Relaxed crystal structures

Mo3Pt (Pm-3n), relaxed in revTPSS:
{"group": "Pm-3n", "cell": {"a": 4.964}, "sites": [["Mo", "6c", 0.25, 0, 0.5], ["Pt", "2a", 0, 0, 0]]}

MoPt (Pmma), relaxed in revTPSS:
{"group": "Pmma", "cell": {"a": 4.462, "b": 2.72, "c": 4.916}, "sites": [["Mo", "2e", 0.25, 0, 0.3363], ["Pt", "2f", 0.25, 0.5, 0.8366]]}

Ta3Mo2Os (Cmmm), relaxed in r2SCAN:
{"group": "Cmmm", "cell": {"a": 4.53, "b": 13.589, "c": 3.192}, "sites": [["Ta", "2a", 0, 0, 0], ["Ta", "4i", 0, 0.3331, 0], ["Mo", "4j", 0, 0.1649, 0.5], ["Os", "2c", 0.5, 0, 0.5]]}

Ta3Mo2Os (P-3m1), relaxed in r2SCAN:
{"group": "P-3m1", "cell": {"a": 4.524, "c": 5.539}, "sites": [["Os", "1a", 0, 0, 0], ["Ta", "1b", 0, 0, 0.5], ["Ta", "2d", "1/3", "2/3", 0.1671], ["Mo", "2d", "1/3", "2/3", 0.6671]]}
